Relaxed structures: InAs/Hg0.125Zn0.375Cd0.5Se0.5625Te0.4375 on InAs(110)

Each layer is strained to the substrate's lattice, and an alloy is one quasirandom cell.

Bulk Hg0.125Zn0.375Cd0.5Se0.5625Te0.4375, strained in its (110) plane (8 Cd, 2 Hg, 9 Se, 7 Te and 6 Zn atoms), relaxed in r2SCAN+rVV10:
32
Lattice="8.6069 0 0 0 12.172 0 0 0 8.6958" pbc="T T T"
Te 2.131 4.847 1.009
Zn 4.329 6.283 0.962
Se 6.349 10.468 1.037
Te 2.231 10.693 1.026
Zn 4.464 12.061 0.988
Cd 8.426 12.112 1.005
Te 6.467 4.799 1.053
Zn 8.571 6.358 1.071
Te 4.344 1.338 3.179
Cd 2.221 3.148 3.214
Se 8.467 7.691 3.161
Zn 6.493 9.173 3.216
Te 8.586 1.497 3.309
Hg 6.393 3.215 3.325
Te 4.418 7.572 3.283
Cd 2.092 9.11 3.301
Cd 8.499 6.249 5.433
Te 2.253 4.72 5.508
Se 6.366 4.697 5.514
Zn 4.442 6.17 5.542
Se 6.474 10.338 5.463
Se 2.138 10.553 5.485
Cd 4.373 11.965 5.521
Cd 8.538 11.987 5.535
Se 8.578 1.477 7.575
Hg 6.423 3.036 7.608
Se 4.45 7.592 7.572
Cd 2.174 8.952 7.561
Zn 6.428 9.076 7.632
Se 4.36 1.332 7.694
Cd 2.199 2.899 7.656
Se 8.46 7.686 7.696

A superlattice of the two layers (32 As, 16 Cd, 4 Hg, 32 In, 18 Se, 14 Te and 12 Zn atoms), relaxed in r2SCAN:
128
Lattice="8.6069 0 0 0 12.172 0 0 0 34.6055" pbc="T T T"
As 6.446 10.564 0.897
As 2.152 4.589 1.032
In 0.02 6.105 1.124
In 4.285 6.104 1.112
As 2.156 10.659 1.068
In 4.333 12.109 1.11
In 8.572 12.094 1.119
As 6.455 4.647 1.17
In 6.452 9.187 3.147
As 0.001 1.554 3.189
As 4.3 1.561 3.188
In 2.149 3.106 3.197
As 0.005 7.675 3.229
As 4.293 7.676 3.214
In 2.149 9.208 3.237
In 6.456 3.066 3.261
As 6.452 10.694 5.325
In 4.304 0.053 5.358
In 8.601 0.051 5.355
As 2.149 4.598 5.368
As 6.452 4.612 5.384
In 0 6.129 5.37
In 4.297 6.128 5.354
As 2.149 10.711 5.387
As 4.305 1.562 7.521
As 8.6 1.569 7.506
In 2.151 3.083 7.521
In 6.45 3.09 7.524
As 4.302 7.652 7.505
As 8.602 7.654 7.522
In 2.15 9.17 7.513
In 6.451 9.179 7.492
In 8.599 0.038 9.648
In 4.305 0.036 9.676
As 2.149 4.621 9.659
As 6.452 4.623 9.657
In 4.302 6.141 9.668
In 8.603 6.142 9.687
As 2.147 10.696 9.652
As 6.454 10.68 9.669
As 0 1.566 11.788
As 4.299 1.564 11.826
In 2.149 3.095 11.801
In 6.453 3.08 11.78
As 4.298 7.654 11.827
In 2.147 9.173 11.791
In 6.457 9.165 11.839
As 0.004 7.639 11.86
In 8.605 0.054 13.945
As 6.445 4.626 13.907
As 2.154 10.712 13.92
In 4.305 0.062 13.999
As 2.162 4.601 13.964
In 0 6.127 14.041
In 4.302 6.145 13.995
As 6.453 10.706 13.991
In 2.182 2.983 16.038
In 6.442 3.017 15.959
In 2.154 9.077 15.964
As 8.594 1.555 16.085
In 6.44 9.125 16.099
As 4.34 1.471 16.226
As 4.306 7.612 16.175
As 8.593 7.638 16.204
Cd 8.448 0.027 18.173
Te 6.467 4.759 18.211
Zn 4.313 6.269 18.193
Zn 4.45 12.145 18.157
Te 2.129 4.781 18.252
Zn 8.581 6.348 18.256
Te 2.233 10.703 18.251
Se 6.359 10.552 18.398
Te 4.341 1.302 20.427
Se 8.468 7.638 20.381
Cd 2.211 3.079 20.466
Hg 6.39 3.184 20.507
Te 4.431 7.513 20.533
Cd 2.101 9.042 20.498
Zn 6.501 9.124 20.499
Te 8.575 1.453 20.567
Se 6.363 4.643 22.721
Te 2.251 4.684 22.736
Cd 8.491 6.201 22.654
Se 6.476 10.295 22.723
Se 2.143 10.488 22.69
Zn 4.444 6.123 22.801
Cd 4.37 11.913 22.757
Cd 8.55 11.932 22.783
Se 8.583 1.423 24.82
Hg 6.433 2.994 24.831
Se 4.458 7.539 24.827
Cd 2.185 8.91 24.789
Se 4.36 1.293 24.914
Cd 2.197 2.855 24.88
Se 8.465 7.643 24.91
Zn 6.435 9.034 24.883
Te 2.126 4.79 26.938
Zn 4.331 6.204 26.902
Zn 4.455 12.02 26.898
Te 6.478 4.735 26.991
Zn 8.573 6.315 26.967
Se 6.354 10.442 26.954
Te 2.235 10.638 26.963
Cd 8.441 12.079 26.962
Se 8.473 7.657 29.042
Te 4.345 1.3 29.083
Zn 6.494 9.123 29.103
Cd 2.219 3.101 29.154
Te 4.426 7.517 29.205
Te 8.585 1.453 29.274
Hg 6.388 3.177 29.296
Cd 2.104 9.059 29.25
Cd 8.482 6.198 31.281
Se 6.484 10.281 31.336
Te 2.241 4.695 31.433
Se 2.142 10.49 31.446
Cd 4.377 11.895 31.401
Se 6.367 4.637 31.494
Zn 4.445 6.117 31.461
Cd 8.545 11.933 31.491
Se 4.335 1.383 33.491
Se 8.567 1.428 33.548
Se 4.442 7.576 33.477
Se 8.491 7.641 33.548
Zn 6.455 9.076 33.541
Cd 2.161 2.926 33.617
Cd 2.181 9.035 33.641
Hg 6.426 3.112 33.746
